Relaxed structures: amorphous Si58Ta28Y14 oxide

A learned potential made each cell by melting and quenching, and set its density. DFT then relaxed only the atoms.

A cell of the glass (O52Si15Ta7Y3), relaxed in r2SCAN:
77
Lattice="10.5101 0 0 0 10.5101 0 0 0 10.5101" pbc="T T T"
Si 1.039 3.759 0.041
O 3.361 9.36 0.112
O 10.169 4.621 0.259
Si 3.87 4.926 0.349
O 6.343 2.37 0.418
O 4.066 6.585 0.554
O 0.682 2.326 0.739
O 2.334 4.508 0.714
O 3.348 1.325 0.892
O 7.602 4.511 1.187
O 8.956 9.078 1.276
Si 6.326 3.554 1.537
O 4.902 4.326 1.45
O 5.668 8.942 1.487
Si 9.178 4.615 1.558
Si 0.137 2.152 2.28
O 9.49 5.93 2.435
O 9.795 0.776 2.54
O 9.565 3.338 2.498
Y 3.024 0.679 2.861
O 7.053 0.16 3.011
Si 6.155 9.257 2.984
O 6.433 3.073 3.084
Ta 8.753 9.794 3.113
O 1.447 2.167 3.215
O 7.382 8.335 3.464
O 1.576 9.747 3.651
O 4.724 9.373 3.806
O 1.1 5.019 3.898
Si 10.273 5.865 3.863
O 4.17 2.031 3.992
O 0.18 7.411 4.179
Si 5.503 2.854 4.411
Y 2.499 3.672 4.706
O 9.147 5.38 4.948
O 9.492 9.635 4.871
O 4.836 4.172 5.077
Ta 1.086 8.778 5.081
Si 4.209 8.986 5.342
O 2.868 8.06 5.366
O 6.387 2.049 5.555
O 3.737 10.38 5.971
O 1.729 2.166 6.07
O 5.502 8.373 6.053
Si 9.16 4.79 6.439
O 0.924 10.213 6.485
O 8.595 1.076 6.711
O 8.004 3.694 6.65
O 0.109 4.167 6.741
Si 7.435 2.194 6.781
O 2.671 4.694 6.819
O 10.417 8.056 6.929
Ta 9.555 9.965 7.032
Ta 2.772 1.095 7.074
O 4.111 2.253 7.366
Y 4.789 4.335 7.354
O 6.269 6.042 7.454
O 8.952 5.966 7.535
O 7.936 8.898 7.509
Si 1.338 4.617 7.71
Ta 6.298 7.8 7.69
Si 10.13 6.935 8.082
O 6.716 2.151 8.259
O 0.978 6.092 8.32
O 4.613 8.087 8.567
O 2.415 0.614 8.911
O 9.809 10.121 8.873
O 1.359 3.581 8.97
O 4.297 4.586 9.385
O 9.564 7.585 9.448
O 5.014 0.513 9.513
Si 6.397 1.365 9.671
O 6.778 8.086 9.735
O 7.516 0.238 9.952
Ta 8.517 9.107 9.975
Si 3.478 0.432 10.111
Ta 4.796 8.168 10.471

A cell of the glass (O56Si15Ta8Y4), relaxed in r2SCAN:
83
Lattice="10.7807 0 0 0 10.7807 0 0 0 10.7807" pbc="T T T"
O 8.97 8.814 0.101
O 1.241 9.755 0.143
O 1.509 1.53 0.183
O 6.355 10.607 0.656
O 10.116 2.874 0.811
O 7.705 6.494 0.862
O 1.573 7.135 0.89
O 3.546 0.01 0.973
O 6.182 2.421 0.963
O 4.095 8.118 1.132
O 8.788 0.718 1.432
Ta 8.151 9.724 1.462
Ta 4.86 9.774 1.96
Si 9.637 1.941 2.059
O 6.598 8.631 2.104
Ta 2.775 7.39 2.328
O 0.161 1.352 2.81
O 3.208 5.599 2.81
Ta 7.212 6.639 2.809
O 6.392 5.037 2.887
O 9.112 9.199 2.921
Y 5.948 2.88 3.03
O 8.624 2.659 3.153
O 5.115 0.324 3.294
O 1.703 3.381 3.363
O 1.366 7.955 3.405
O 3.798 8.876 3.399
O 8.879 6.397 3.474
Si 2.793 4.442 3.899
Si 1.029 2.028 4.028
Y 10.232 7.922 4.228
O 4.125 3.643 4.384
O 6.48 7.445 4.434
O 2.187 1.086 4.598
O 10.624 2.443 5.08
O 6.712 2.534 5.065
Ta 8.666 2.518 5.133
O 2.016 5.288 5.052
Y 3.612 10.387 5.062
O 8.619 0.567 5.3
O 8.728 4.331 5.728
Si 7.026 7.732 5.901
O 8.333 8.742 5.86
O 10.593 9.685 5.949
O 0.763 7.334 6.193
Si 9.048 10.171 6.28
Y 4.65 2.835 6.431
Si 1.776 6.05 6.425
O 2.414 9.372 6.493
O 7.489 6.396 6.667
O 5.884 8.479 6.773
Si 0.968 8.891 6.85
O 4.485 0.664 7.005
O 3.224 6.515 7.007
Ta 7.76 4.628 7.356
O 8.476 2.569 7.454
O 6.035 4.125 7.454
O 2.873 3.139 7.577
O 1.103 5.121 7.554
O 8.816 10.705 7.786
Si 5.847 8.307 8.397
O 0.447 8.859 8.361
Si 2.047 4.139 8.496
Si 4.375 0.253 8.58
Si 8.779 1.38 8.555
Si 3.548 6.53 8.612
O 5.079 6.948 8.822
O 5.119 9.624 8.918
O 8.286 5.33 9.045
O 7.346 8.077 8.964
O 2.865 0.133 9.169
O 10.22 1.593 9.257
O 3.14 5.119 9.256
O 2.615 7.682 9.257
O 5.129 1.354 9.512
O 1.004 3.653 9.622
O 7.666 1.359 9.705
O 10.333 6.837 9.948
Ta 8.461 6.969 10.05
Ta 1.005 8.083 10.09
Si 0.305 2.416 10.358
Si 6.325 1.308 10.628
Si 2.326 0.177 10.703

A cell of the glass (O52Si15Ta7Y3), relaxed in r2SCAN:
77
Lattice="10.5101 0 0 0 10.5101 0 0 0 10.5101" pbc="T T T"
O 10.208 2.332 0.036
O 2.844 8.394 0.13
O 7.733 7.48 0.312
O 6.531 5.035 0.398
Si 1.471 7.526 0.408
Si 5.213 4.098 0.555
Si 7.913 5.88 0.646
O 1.826 5.939 0.724
Si 8.163 8.972 0.762
O 5.441 2.555 1.041
O 0.538 0.044 1.198
O 6.852 9.884 1.158
Ta 5.392 0.579 1.314
Y 10.26 4.057 1.36
O 4.202 4.877 1.529
O 0.637 8.087 1.633
Si 2.794 5.492 1.979
O 8.976 8.951 2.199
O 8.263 5.695 2.269
Si 0.087 9.531 2.383
O 4.311 10.178 2.423
O 1.84 4.245 2.547
O 3.043 6.667 2.984
O 6.586 7.651 3.016
O 6.445 1.234 3.081
O 9.53 3.063 3.101
O 9.648 0.383 3.357
O 3.835 2.877 3.487
Y 4.466 8.141 3.516
O 1.304 1.932 3.62
O 6.258 4.351 3.611
O 1.074 9.379 3.683
Si 2.283 3.193 3.764
Ta 7.174 6.088 3.816
Si 10.185 1.831 3.886
Y 7.646 9.868 3.933
Ta 5.676 2.6 4.082
O 5.582 9.668 4.904
O 8.434 6.818 4.999
O 2.018 3.998 5.137
O 5.542 6.541 5.062
O 3.214 8.754 5.147
Si 1.696 9.394 5.153
O 7.054 2.525 5.424
O 4.682 1.7 5.53
O 9.915 1.826 5.496
O 2.227 0.311 5.754
O 8.402 9.277 5.799
Ta 4.177 10.456 5.899
O 0.773 8.516 6.124
O 7.11 4.967 6.279
Si 8.368 7.801 6.374
Si 6.059 6.211 6.565
Si 1.886 4.101 6.74
Si 7.216 3.41 6.758
Si 9.955 2.208 7.062
O 1.525 5.649 7.137
O 6.934 7.446 7.112
O 0.737 3.156 7.327
O 8.622 3.078 7.434
O 3.302 3.672 7.376
O 9.503 7.288 7.405
O 4.96 5.682 7.616
Ta 0.894 7.342 7.637
O 5.943 3.216 7.749
O 4.388 10.158 7.709
O 2.549 8.293 8.002
O 9.997 0.965 8.088
Si 4.656 4.146 8.093
Ta 3.183 9.646 9.2
O 1.75 0.262 9.315
O 0.621 7.493 9.529
O 4.415 4.058 9.663
Ta 10.424 0.633 9.972
O 4.53 0.097 10.244
O 8.978 9.848 10.177
O 9.16 5.201 10.464

A cell of the glass (O55Si15Ta7Y5), relaxed in r2SCAN:
82
Lattice="10.7539 0 0 0 10.7539 0 0 0 10.7539" pbc="T T T"
O 0.323 9.187 0.032
Y 7.49 0.935 0.075
O 10.42 6.66 0.424
O 5.52 7.609 0.647
O 7.299 9.496 0.702
O 2.144 7.136 1.028
O 3.146 0.953 1.088
O 8.462 2.499 1.064
O 2.486 4.56 1.086
O 5.941 4.805 1.278
Ta 7.721 4.161 1.415
Y 4.402 3.122 1.526
Ta 0.64 8.249 1.583
Si 5.011 8.07 2.132
O 4.381 9.518 2.276
O 7.178 0.518 2.446
O 9.522 8.602 2.475
O 1.65 9.659 2.493
Ta 2.507 5.582 2.666
O 8.307 5.233 2.821
O 4.149 6.874 2.83
O 6.509 3.085 2.872
Ta 7.84 9.415 2.856
Ta 3.093 0.076 3.046
O 4.74 1.336 2.983
O 6.466 8.019 2.999
O 0.902 6.708 3.118
O 4.015 4.46 3.256
Si 6.299 1.563 3.395
Y 5.983 5.504 3.559
O 2.226 1.648 3.814
O 1.546 4.271 3.871
Y 9.822 6.311 4.401
O 7.954 10.001 4.532
Si 1.704 2.898 4.78
O 3.475 10.083 4.806
O 6.52 1.478 4.961
O 7.314 5.991 5.258
O 0.273 2.416 5.389
O 9.908 8.148 5.465
O 4.27 7.769 5.95
Si 4.311 9.414 6.033
O 2.646 3.105 6.111
O 5.824 9.901 6.058
O 10.298 5.335 6.2
Ta 7.262 0.407 6.395
O 8.72 1.665 6.378
O 3.692 5.365 6.643
Si 10.251 2.008 6.761
Si 7.382 6.121 6.866
Si 9.344 8.511 6.904
O 8.436 9.864 7.093
Si 4.4 6.695 7.168
Si 3.249 3.957 7.366
O 8.31 7.343 7.354
O 0.155 0.728 7.512
O 5.923 6.348 7.528
O 8.071 4.811 7.56
Si 9.71 4.774 7.563
O 3.783 9.71 7.561
O 10.222 3.258 7.824
O 4.616 3.217 7.914
O 6.352 1.157 8.028
O 10.487 8.734 8.087
O 2.329 4.395 8.614
O 3.748 7.339 8.568
Si 5.193 2.014 8.837
O 10.154 5.74 8.892
Si 4.209 8.908 8.915
Ta 10.721 10.378 9.083
O 5.83 8.925 9.245
O 3.892 1.147 9.266
O 9.184 0.305 9.708
O 1.444 0.56 9.85
Y 1.589 5.755 10.08
O 7.992 7.411 10.064
Si 9.199 6.305 10.171
O 3.386 9.537 10.155
Si 2.957 0.372 10.332
O 5.812 2.373 10.327
Si 6.703 8.312 10.505
O 8.45 4.969 10.635

A cell of the glass (O52Si15Ta7Y3), relaxed in r2SCAN:
77
Lattice="10.5101 0 0 0 10.5101 0 0 0 10.5101" pbc="T T T"
O 6.512 3.342 0.182
O 5.231 8.038 0.175
Si 9.984 0.529 0.395
O 3.723 3.878 0.419
Si 6.815 4.905 0.428
Y 5.06 1.901 0.497
O 0.962 0.184 0.952
O 8.258 5.05 1.136
O 6.103 10.212 1.391
O 8.746 0.311 1.471
O 5.66 5.449 1.457
Si 5.005 8.92 1.501
Si 4.181 4.833 1.738
O 3.551 9.574 1.667
O 3.206 5.92 2.318
Si 7.505 10.211 2.321
Ta 1.978 0.033 2.585
Si 8.969 5.198 2.561
O 9.877 6.53 2.62
O 3.375 1.484 2.669
O 1.166 8.723 2.828
O 7.767 8.7 2.843
O 4.537 3.686 2.902
O 9.875 3.923 2.941
O 5.311 8.077 2.899
O 0.644 1.213 3.255
O 7.049 0.646 3.575
O 7.738 5.52 3.642
Si 3.516 2.702 3.785
Ta 0.139 7.656 3.925
Ta 6.845 7.333 4.04
O 2.04 3.291 4.096
Y 3.478 7.171 4.108
Ta 0.143 2.808 4.32
O 2.438 10.147 4.506
O 8.742 2.224 4.634
O 5.458 6.083 4.57
O 1.401 6.674 4.699
Si 7.673 1.102 5.037
Y 6.396 4.051 4.995
O 8.772 7.647 4.979
O 4.402 2.532 5.13
O 0.087 9.158 5.362
O 6.427 8.275 5.598
O 10.354 4.082 5.702
O 8.266 10.292 5.728
O 0.56 1.421 5.848
O 6.588 1.846 6.012
Si 9.076 8.942 5.979
O 3.837 8.14 6.051
Ta 1.6 10.505 6.175
O 7.807 4.428 6.463
Si 5.212 8.589 6.709
Si 9.335 4.36 6.945
O 5.324 10.203 6.888
O 3.034 0.942 6.97
Ta 4.814 1.517 7.089
O 9.12 8.632 7.545
O 9.78 5.793 7.594
O 4.121 3.541 7.697
O 1.024 9.616 7.812
O 9.689 3.213 8.076
O 5.62 7.831 8.091
O 1.813 5.582 8.323
Si 10.309 8.934 8.631
Si 0.303 5.971 8.823
O 5.043 1.449 8.937
Ta 3.133 4.376 8.995
O 1.689 3.063 9.246
O 4.188 5.965 9.342
O 0.218 7.516 9.316
Si 0.07 3.248 9.442
Si 5.444 6.974 9.452
O 6.741 6.002 9.72
O 9.707 9.976 9.71
O 10.467 4.824 9.954
O 9.988 2.082 10.413

A cell of the glass (O56Si15Ta8Y4), relaxed in r2SCAN:
83
Lattice="10.7807 0 0 0 10.7807 0 0 0 10.7807" pbc="T T T"
Si 1.509 1.835 0.026
O 5.159 3.452 0.071
O 8.195 5.304 0.063
O 9.677 10.528 0.252
O 2.509 3.06 0.38
Y 9.368 3.55 0.715
Si 8.437 6.782 0.678
Y 6.683 9.285 0.928
O 3.768 5.241 1.195
O 7.112 2.615 1.288
O 0.947 1.061 1.354
O 0.278 4.545 1.442
Si 2.921 6.647 1.441
O 9.875 6.892 1.441
Si 10.233 0.423 1.609
O 7.091 7.019 1.573
Y 6.392 4.756 1.89
O 9.267 1.673 2.07
O 7.166 0.053 2.238
Si 0.138 5.905 2.249
O 3.964 7.652 2.166
O 1.622 6.573 2.385
Si 7.61 1.562 2.506
O 8.426 4.338 2.69
O 10.207 10.239 2.871
O 5.33 4.263 3.733
O 8.667 8.336 3.683
O 10.319 5.763 3.774
Si 4.277 7.768 3.764
O 5.886 8.059 3.807
O 7.273 2.058 3.977
Si 8.892 5.043 4.056
O 2.279 3.77 4.235
Si 9.863 9.353 4.168
O 2.104 0.358 4.369
O 7.626 6.041 4.352
Si 7.37 7.638 4.393
O 3.354 8.916 4.415
O 3.856 6.384 4.456
O 0.606 8.81 4.487
Ta 3.882 4.502 4.848
Si 1.967 9.57 4.941
Ta 2.16 2.022 5.209
O 0.25 2.333 5.197
O 9.044 4.115 5.392
O 4.089 2.532 5.451
O 9.247 10.048 5.494
O 7.331 8.072 5.929
Y 6.385 2.027 5.958
Si 9.828 2.906 6.119
O 6.548 10.769 6.17
O 1.942 9.696 6.537
O 8.722 1.844 6.72
O 3.659 4.949 6.728
Ta 7.853 9.654 6.833
O 2.149 1.574 7.025
O 10.503 3.116 7.605
O 9.24 8.467 7.825
O 4.2 10.547 8.026
Si 3.416 5.78 8.083
Ta 2.329 10.767 8.12
O 6.068 2.397 8.232
O 4.47 7.017 8.176
O 6.567 8.988 8.249
O 1.936 6.479 8.263
O 8.531 0.001 8.498
O 0.207 0.041 8.558
Ta 9.741 1.606 8.575
Ta 4.819 8.827 8.755
O 2.62 8.936 8.978
O 3.525 4.745 9.323
Si 1.796 7.617 9.413
Ta 9.647 9.269 9.401
O 8.379 2.396 9.7
O 0.321 8.129 9.748
O 2.362 0.879 9.834
Ta 6.439 2.134 9.999
O 0.126 2.347 10.083
O 6.185 0.405 10.366
O 8.398 8.173 10.516
O 4.962 8.721 10.541
Si 3.673 4.096 10.775
O 2.484 7.092 10.759
